Relaxed structures: P63/mmc Mg(0001) on P63/mmc Nd(0001)

4 cells of Mg(0001) on 3 of Nd(0001), with [2-1-10] along [1-100]; the film is strained by +1.7% and +1.7% in the plane and −0.8% along its normal. The learned potential PET-MAD placed the film on the substrate, for up to three pairs of terminations. DFT then relaxed up to 6 Å on each side of the interface, with the rest of the substrate held and the rest of the film rigid, and the same atoms of each slab alone.

The interface (Mg20Nd12), relaxed in r2SCAN+rVV10:
32
Lattice="0 6.3925 0 -5.5361 -3.1962 0 0 0 35.84" pbc="T T F"
Nd -5.524 -1.075 6.938
Nd -3.679 2.121 6.938
Nd -1.834 5.317 6.938
Nd -3.675 -0.011 9.755
Nd -5.521 3.185 9.755
Nd -1.83 3.185 9.755
Nd -5.387 -1.162 12.8
Nd -3.544 2.044 12.76
Nd -1.691 5.241 12.796
Nd -5.351 0.993 15.664
Nd -1.752 1.009 15.701
Nd -3.539 4.131 15.667
Mg -3.7 2.125 18.562
Mg -3.739 -0.905 18.657
Mg -1.092 3.671 18.656
Mg -0.809 0.452 18.754
Mg -4.683 0.571 21.224
Mg -1.882 2.103 21.245
Mg -4.595 -2.642 21.258
Mg -1.887 -1.061 21.271
Mg -3.719 -1.05 23.831
Mg -0.951 0.548 23.831
Mg -3.719 2.146 23.831
Mg -0.951 3.744 23.831
Mg -4.64 -2.649 26.407
Mg -1.872 -1.051 26.407
Mg -4.64 0.547 26.407
Mg -1.872 2.145 26.407
Mg -3.719 -1.052 29
Mg -0.951 0.547 29
Mg -3.719 2.145 29
Mg -0.951 3.743 29

The strained slab of P63/mmc Mg(0001) alone (Mg20), relaxed in r2SCAN+rVV10:
20
Lattice="0 6.3925 0 -5.5361 -3.1962 0 0 0 24" pbc="T T F"
Mg -3.79 -1.036 6.835
Mg -1.024 0.562 6.834
Mg -3.793 2.161 6.835
Mg -1.024 3.759 6.833
Mg -4.713 -2.634 9.426
Mg -1.945 -1.036 9.427
Mg -4.714 0.561 9.427
Mg -1.947 2.16 9.425
Mg -3.794 -1.038 11.997
Mg -1.026 0.56 11.997
Mg -3.794 2.158 11.997
Mg -1.026 3.756 11.997
Mg -4.715 -2.637 14.573
Mg -1.947 -1.039 14.573
Mg -4.715 0.559 14.573
Mg -1.947 2.157 14.573
Mg -3.793 -1.04 17.167
Mg -1.025 0.559 17.167
Mg -3.793 2.157 17.167
Mg -1.025 3.755 17.167
